Relaxed surfaces of SrCo2Ga5 (Immm)

Miller indices refer to the conventional cell with roughly a = 4.0 Å, b = 7.0 Å, c = 10.1 Å. A slab's termination, or an adsorbate's site, needn't be the most stable one. Unless it was free, the lattice is the bulk crystal's, which may come from another functional.

A (010) slab (6 Co, 15 Ga and 3 Sr atoms), relaxed in RPBE:
24
Lattice="4.0936 0 0 0 10.2717 0 0 0 25.1486" pbc="T T F"
Ga 0 2.934 7.826
Ga 0 7.338 7.826
Ga 2.047 5.136 8.674
Co 2.047 2.865 9.002
Co 2.047 7.407 9.002
Sr 0 0 9.194
Ga 0 3.58 10.486
Ga 0 6.692 10.486
Ga 2.047 1.836 11.2
Ga 2.047 8.435 11.2
Ga 0 0 12.574
Co 0 2.309 12.574
Sr 2.047 5.136 12.574
Co 0 7.963 12.574
Ga 2.047 1.836 13.949
Ga 2.047 8.435 13.949
Ga 0 3.58 14.662
Ga 0 6.692 14.662
Sr 0 0 15.955
Co 2.047 2.865 16.147
Co 2.047 7.407 16.147
Ga 2.047 5.136 16.475
Ga 0 2.934 17.322
Ga 0 7.338 17.322

A (010) slab with H added as an adsorbate (12 Co, 30 Ga, 1 H and 6 Sr atoms), relaxed in RPBE with the first 28 atoms held:
49
Lattice="8.1873 0 0 0 10.2717 0 0 0 25.1486" pbc="T T F"
Ga 0 2.934 6.576
Ga 4.094 2.934 6.576
Ga 0 7.338 6.576
Ga 4.094 7.338 6.576
Ga 2.047 5.136 7.424
Ga 6.14 5.136 7.424
Co 2.047 2.865 7.752
Co 6.14 2.865 7.752
Co 2.047 7.407 7.752
Co 6.14 7.407 7.752
Sr 0 0 7.944
Sr 4.094 0 7.944
Ga 0 3.58 9.236
Ga 4.094 3.58 9.236
Ga 0 6.692 9.236
Ga 4.094 6.692 9.236
Ga 2.047 1.836 9.95
Ga 6.14 1.836 9.95
Ga 2.047 8.435 9.95
Ga 6.14 8.435 9.95
Ga 0 0 11.324
Ga 4.094 0 11.324
Co 0 2.309 11.324
Co 4.094 2.309 11.324
Sr 2.047 5.136 11.324
Sr 6.14 5.136 11.324
Co 0 7.963 11.324
Co 4.094 7.963 11.324
Ga 6.14 1.882 12.701
Ga 2.047 1.97 12.671
Ga 2.047 8.404 12.7
Ga 6.14 8.437 12.706
Ga 4.112 3.605 13.418
Ga 8.169 3.605 13.418
Ga 0.001 6.664 13.411
Ga 4.093 6.664 13.411
Sr 4.079 0.05 14.706
Sr 0.013 0.05 14.706
Co 6.14 2.888 14.917
Co 2.047 7.365 14.887
Co 6.14 7.438 14.9
Co 2.047 2.737 15.014
Ga 2.047 5.089 15.193
Ga 6.141 5.174 15.219
H 2.046 1.317 15.672
Ga 4.133 3.029 16.104
Ga 8.148 3.029 16.104
Ga 0.005 7.354 16.065
Ga 4.089 7.354 16.065

A (010) slab with N added as an adsorbate (12 Co, 30 Ga, 1 N and 6 Sr atoms), relaxed in RPBE with the first 32 atoms held:
49
Lattice="8.1873 0 0 0 10.2717 0 0 0 25.1486" pbc="T T F"
Ga 0 2.934 6.576
Ga 4.094 2.934 6.576
Ga 0 7.338 6.576
Ga 4.094 7.338 6.576
Ga 2.047 5.136 7.424
Ga 6.14 5.136 7.424
Co 2.047 2.865 7.752
Co 6.14 2.865 7.752
Co 2.047 7.407 7.752
Co 6.14 7.407 7.752
Sr 0 0 7.944
Sr 4.094 0 7.944
Ga 0 3.58 9.236
Ga 4.094 3.58 9.236
Ga 0 6.692 9.236
Ga 4.094 6.692 9.236
Ga 2.047 1.836 9.95
Ga 6.14 1.836 9.95
Ga 2.047 8.435 9.95
Ga 6.14 8.435 9.95
Ga 0 0 11.324
Ga 4.094 0 11.324
Co 0 2.309 11.324
Co 4.094 2.309 11.324
Sr 2.047 5.136 11.324
Sr 6.14 5.136 11.324
Co 0 7.963 11.324
Co 4.094 7.963 11.324
Ga 2.047 1.836 12.699
Ga 6.14 1.836 12.699
Ga 2.047 8.435 12.699
Ga 6.14 8.435 12.699
Ga 0 3.623 13.411
Ga 4.094 3.585 13.405
Ga 0 6.57 13.367
Ga 4.094 6.68 13.382
Sr 4.094 0.049 14.676
Sr 0 0.041 14.753
Co 2.054 2.865 14.891
Co 6.133 2.865 14.891
Co 1.773 7.443 14.996
Co 6.414 7.443 14.996
Ga 2.257 5.148 15.176
Ga 5.93 5.148 15.176
N 0 7.749 15.298
Ga 4.094 7.393 15.921
Ga 4.094 2.969 16.096
Ga 0 3.094 16.089
Ga 0 6.191 16.719

A (010) slab with N added as an adsorbate (12 Co, 30 Ga, 1 N and 6 Sr atoms), relaxed in RPBE with the first 32 atoms held:
49
Lattice="8.1873 0 0 0 10.2717 0 0 0 25.1486" pbc="T T F"
Ga 0 2.934 6.576
Ga 4.094 2.934 6.576
Ga 0 7.338 6.576
Ga 4.094 7.338 6.576
Ga 2.047 5.136 7.424
Ga 6.14 5.136 7.424
Co 2.047 2.865 7.752
Co 6.14 2.865 7.752
Co 2.047 7.407 7.752
Co 6.14 7.407 7.752
Sr 0 0 7.944
Sr 4.094 0 7.944
Ga 0 3.58 9.236
Ga 4.094 3.58 9.236
Ga 0 6.692 9.236
Ga 4.094 6.692 9.236
Ga 2.047 1.836 9.95
Ga 6.14 1.836 9.95
Ga 2.047 8.435 9.95
Ga 6.14 8.435 9.95
Ga 0 0 11.324
Ga 4.094 0 11.324
Co 0 2.309 11.324
Co 4.094 2.309 11.324
Sr 2.047 5.136 11.324
Sr 6.14 5.136 11.324
Co 0 7.963 11.324
Co 4.094 7.963 11.324
Ga 2.047 1.836 12.699
Ga 6.14 1.836 12.699
Ga 2.047 8.435 12.699
Ga 6.14 8.435 12.699
Ga 4.128 3.641 13.428
Ga 8.153 3.641 13.428
Ga 0.019 6.689 13.425
Ga 4.075 6.689 13.425
N 2.047 1.197 14.558
Sr 4.121 0.02 14.762
Sr 8.16 0.02 14.762
Co 6.14 2.928 14.888
Co 2.047 7.418 14.907
Co 6.14 7.451 14.912
Co 2.047 2.844 15.186
Ga 6.14 5.202 15.231
Ga 2.047 5.173 15.29
Ga 0.007 7.352 16.088
Ga 4.087 7.352 16.088
Ga 4.179 3.097 16.177
Ga 8.102 3.097 16.177

A (010) slab (12 Co, 30 Ga and 6 Sr atoms), relaxed in RPBE with the first 32 atoms held:
48
Lattice="8.1873 0 0 0 10.2717 0 0 0 25.1486" pbc="T T F"
Ga 0 2.934 6.576
Ga 4.094 2.934 6.576
Ga 0 7.338 6.576
Ga 4.094 7.338 6.576
Ga 2.047 5.136 7.424
Ga 6.14 5.136 7.424
Co 2.047 2.865 7.752
Co 6.14 2.865 7.752
Co 2.047 7.407 7.752
Co 6.14 7.407 7.752
Sr 0 0 7.944
Sr 4.094 0 7.944
Ga 0 3.58 9.236
Ga 4.094 3.58 9.236
Ga 0 6.692 9.236
Ga 4.094 6.692 9.236
Ga 2.047 1.836 9.95
Ga 6.14 1.836 9.95
Ga 2.047 8.435 9.95
Ga 6.14 8.435 9.95
Ga 0 0 11.324
Ga 4.094 0 11.324
Co 0 2.309 11.324
Co 4.094 2.309 11.324
Sr 2.047 5.136 11.324
Sr 6.14 5.136 11.324
Co 0 7.963 11.324
Co 4.094 7.963 11.324
Ga 2.047 1.836 12.699
Ga 6.14 1.836 12.699
Ga 2.047 8.435 12.699
Ga 6.14 8.435 12.699
Ga 0 3.575 13.417
Ga 4.094 3.572 13.415
Ga 0 6.689 13.411
Ga 4.094 6.695 13.414
Sr 4.094 0 14.705
Sr 0 10.259 14.713
Co 2.048 2.855 14.907
Co 6.139 2.855 14.907
Co 2.046 7.401 14.899
Co 6.141 7.401 14.899
Ga 2.047 5.13 15.224
Ga 6.14 5.13 15.224
Ga 0 2.926 16.077
Ga 4.094 2.931 16.081
Ga 0 7.314 16.073
Ga 4.094 7.34 16.073

A (110) slab with N added as an adsorbate (12 Co, 30 Ga, 1 N and 6 Sr atoms), relaxed in RPBE with the first 33 atoms held:
49
Lattice="6.5491 0 0 3.012 12.7473 0 0 0 26.0094" pbc="T T F"
Sr 6.524 0.129 6.636
Ga 3.281 1.261 7.27
Ga 6.065 3.466 7.326
Ga 4.697 7.46 7.279
Ga 7.773 9.886 7.258
Ga 3.286 4.055 7.994
Ga 4.939 10.403 7.983
Co 6.741 11.859 8.191
Co 1.515 2.563 8.269
Co 3.141 8.98 8.283
Co 5.137 5.404 8.368
Ga 7.348 4.84 9.284
Ga 3.107 6.681 9.283
Ga 8.872 11.216 9.348
Ga 1.715 0.361 9.357
Sr 6.78 8.014 9.962
Sr 5.24 1.619 10.092
Ga 3.671 9.204 10.643
Ga 6.344 11.333 10.612
Ga 2.122 2.832 10.669
Ga 4.777 4.9 10.705
Co 3.932 7.051 11.722
Co 8.351 10.549 11.731
Co 2.415 0.676 11.778
Co 6.834 4.174 11.788
Ga 2.108 5.612 11.755
Ga 3.615 11.986 11.755
Ga 5.989 6.325 12.804
Ga 2.095 8.392 12.841
Ga 0.546 2.02 12.866
Ga 7.434 12.639 12.898
Sr 5.526 9.605 13.417
Sr 3.986 3.21 13.548
Ga 8.974 10.866 14.137
Ga 1.927 0.045 14.157
Ga 1.131 4.496 14.225
Ga 3.532 6.443 14.203
Co 5.71 5.722 15.132
Co 1.117 2.206 15.238
Ga 7.513 7.168 15.266
Co 7.035 12.154 15.31
Co 2.697 8.755 15.401
Ga 5.808 0.869 15.509
Ga 6.094 3.691 16.241
Ga 7.371 10.03 16.207
Ga 3.06 1.418 16.266
Ga 4.863 7.338 16.49
N 3.96 8.972 16.631
Sr 4.186 11.302 16.973

A (110) slab with N added as an adsorbate (12 Co, 30 Ga, 1 N and 6 Sr atoms), relaxed in RPBE with the first 33 atoms held:
49
Lattice="6.5491 0 0 3.012 12.7473 0 0 0 26.0094" pbc="T T F"
Sr 6.524 0.129 6.636
Ga 3.281 1.261 7.27
Ga 6.065 3.466 7.326
Ga 4.697 7.46 7.279
Ga 7.773 9.886 7.258
Ga 3.286 4.055 7.994
Ga 4.939 10.403 7.983
Co 6.741 11.859 8.191
Co 1.515 2.563 8.269
Co 3.141 8.98 8.283
Co 5.137 5.404 8.368
Ga 7.348 4.84 9.284
Ga 3.107 6.681 9.283
Ga 8.872 11.216 9.348
Ga 1.715 0.361 9.357
Sr 6.78 8.014 9.962
Sr 5.24 1.619 10.092
Ga 3.671 9.204 10.643
Ga 6.344 11.333 10.612
Ga 2.122 2.832 10.669
Ga 4.777 4.9 10.705
Co 3.932 7.051 11.722
Co 8.351 10.549 11.731
Co 2.415 0.676 11.778
Co 6.834 4.174 11.788
Ga 2.108 5.612 11.755
Ga 3.615 11.986 11.755
Ga 5.989 6.325 12.804
Ga 2.095 8.392 12.841
Ga 0.546 2.02 12.866
Ga 7.434 12.639 12.898
Sr 5.526 9.605 13.417
Sr 3.986 3.21 13.548
Ga 2.003 0.104 14.173
Ga 7.518 4.46 14.165
Ga 3.528 6.516 14.236
Ga 8.929 10.804 14.202
Co 5.633 5.814 15.168
Co 2.637 8.634 15.218
Co 1.113 2.246 15.262
Co 7.106 12.142 15.306
Ga 5.839 0.882 15.508
Ga 7.561 7.021 15.534
Ga 3.009 1.297 16.328
Ga 6.176 3.821 16.343
Ga 4.813 7.825 16.301
Ga 7.358 9.844 16.365
N 5.659 9.342 17.033
Sr 4.153 11.151 17.013

A (110) slab (12 Co, 30 Ga and 6 Sr atoms), relaxed in RPBE with the first 33 atoms held:
48
Lattice="6.5491 0 0 3.012 12.7473 0 0 0 26.0094" pbc="T T F"
Sr 6.524 0.129 6.636
Ga 3.281 1.261 7.27
Ga 6.065 3.466 7.326
Ga 4.697 7.46 7.279
Ga 7.773 9.886 7.258
Ga 3.286 4.055 7.994
Ga 4.939 10.403 7.983
Co 6.741 11.859 8.191
Co 1.515 2.563 8.269
Co 3.141 8.98 8.283
Co 5.137 5.404 8.368
Ga 7.348 4.84 9.284
Ga 3.107 6.681 9.283
Ga 8.872 11.216 9.348
Ga 1.715 0.361 9.357
Sr 6.78 8.014 9.962
Sr 5.24 1.619 10.092
Ga 3.671 9.204 10.643
Ga 6.344 11.333 10.612
Ga 2.122 2.832 10.669
Ga 4.777 4.9 10.705
Co 3.932 7.051 11.722
Co 8.351 10.549 11.731
Co 2.415 0.676 11.778
Co 6.834 4.174 11.788
Ga 2.108 5.612 11.755
Ga 3.615 11.986 11.755
Ga 5.989 6.325 12.804
Ga 2.095 8.392 12.841
Ga 0.546 2.02 12.866
Ga 7.434 12.639 12.898
Sr 5.526 9.605 13.417
Sr 3.986 3.21 13.548
Ga 1.902 0.013 14.16
Ga 1.098 4.537 14.221
Ga 3.425 6.398 14.221
Ga 9.041 10.862 14.152
Co 5.628 5.823 15.137
Co 1.077 2.239 15.225
Co 2.697 8.666 15.239
Co 7.04 12.11 15.32
Ga 5.822 0.827 15.536
Ga 7.476 7.173 15.525
Ga 6.068 3.766 16.228
Ga 4.704 7.772 16.182
Ga 7.472 9.957 16.249
Ga 2.997 1.335 16.255
Sr 4.237 11.097 16.872

A (121) slab with N added as an adsorbate (6 Co, 15 Ga, 1 N and 3 Sr atoms), relaxed in RPBE with the first 13 atoms held:
25
Lattice="6.5491 0 0 0.2266 8.7382 0 0 0 21.9893" pbc="T T F"
Ga 4.713 6.291 6.569
Ga 1.988 7.291 6.885
Co 3.921 8.568 6.869
Ga 1.94 1.434 6.951
Sr 5.274 2.925 7.111
Ga 2.06 4.485 7.272
Co 0.244 6.019 7.765
Ga 6.022 8.406 7.948
Co 2.382 2.758 8.937
Ga 3.302 0.316 9.183
Ga 0.495 4.42 9.604
Ga 0.602 1.451 9.745
Sr 3.99 5.82 9.745
Ga 0.852 7.219 9.818
Ga 4.551 2.594 10.2
Co 5.344 0.209 10.601
Ga 2.157 3.026 11.479
Co 1.245 5.642 11.714
Ga 6.101 7.211 12.171
Ga 6.153 4.047 12.316
N 2.871 6.124 12.278
Co 4.313 2.657 12.547
Sr 2.852 8.546 12.482
Ga 6.121 1.199 12.721
Ga 3.475 4.661 13.302

A (121) slab with N added as an adsorbate (6 Co, 15 Ga, 1 N and 3 Sr atoms), relaxed in RPBE with the first 13 atoms held:
25
Lattice="6.5491 0 0 0.2266 8.7382 0 0 0 21.9893" pbc="T T F"
Ga 4.713 6.291 6.569
Ga 1.988 7.291 6.885
Co 3.921 8.568 6.869
Ga 1.94 1.434 6.951
Sr 5.274 2.925 7.111
Ga 2.06 4.485 7.272
Co 0.244 6.019 7.765
Ga 6.022 8.406 7.948
Co 2.382 2.758 8.937
Ga 3.302 0.316 9.183
Ga 0.495 4.42 9.604
Ga 0.602 1.451 9.745
Sr 3.99 5.82 9.745
Ga 0.924 7.19 9.889
Ga 4.501 2.521 10.381
Co 5.399 0.116 10.479
Ga 2.123 3.423 11.353
Co 1.114 5.613 11.737
Ga 5.833 7.134 12.192
Ga 5.859 4.382 12.485
Sr 2.32 0.002 12.555
Ga 5.516 1.043 12.708
Co 3.965 3.074 12.815
Ga 3.157 5.387 12.958
N 3.915 1.59 13.651

A (121) slab with N added as an adsorbate (6 Co, 15 Ga, 1 N and 3 Sr atoms), relaxed in RPBE with the first 13 atoms held:
25
Lattice="6.5491 0 0 0.2266 8.7382 0 0 0 21.9893" pbc="T T F"
Ga 4.713 6.291 6.569
Ga 1.988 7.291 6.885
Co 3.921 8.568 6.869
Ga 1.94 1.434 6.951
Sr 5.274 2.925 7.111
Ga 2.06 4.485 7.272
Co 0.244 6.019 7.765
Ga 6.022 8.406 7.948
Co 2.382 2.758 8.937
Ga 3.302 0.316 9.183
Ga 0.495 4.42 9.604
Ga 0.602 1.451 9.745
Sr 3.99 5.82 9.745
Ga 0.929 7.191 9.867
Ga 4.476 2.57 10.342
Co 5.399 0.113 10.509
Ga 1.987 3.307 11.455
Co 1.186 5.619 11.703
Ga 5.893 7.142 12.201
Sr 2.635 8.668 12.448
Ga 5.772 1.377 12.511
Ga 6.028 4.343 12.653
Co 4.078 2.983 12.795
Ga 3.243 5.318 12.939
N 2.535 2.278 13.052

A (121) slab (6 Co, 15 Ga and 3 Sr atoms), relaxed in RPBE with the first 13 atoms held:
24
Lattice="6.5491 0 0 0.2266 8.7382 0 0 0 21.9893" pbc="T T F"
Ga 4.713 6.291 6.569
Ga 1.988 7.291 6.885
Co 3.921 8.568 6.869
Ga 1.94 1.434 6.951
Sr 5.274 2.925 7.111
Ga 2.06 4.485 7.272
Co 0.244 6.019 7.765
Ga 6.022 8.406 7.948
Co 2.382 2.758 8.937
Ga 3.302 0.316 9.183
Ga 0.495 4.42 9.604
Ga 0.602 1.451 9.745
Sr 3.99 5.82 9.745
Ga 0.935 7.225 9.879
Ga 4.457 2.587 10.297
Co 5.361 0.15 10.563
Ga 1.952 3.209 11.559
Co 1.193 5.617 11.715
Ga 5.94 7.153 12.208
Sr 2.732 8.694 12.377
Ga 5.877 1.48 12.535
Co 4.077 3.045 12.604
Ga 5.995 4.345 12.587
Ga 3.26 5.306 12.917
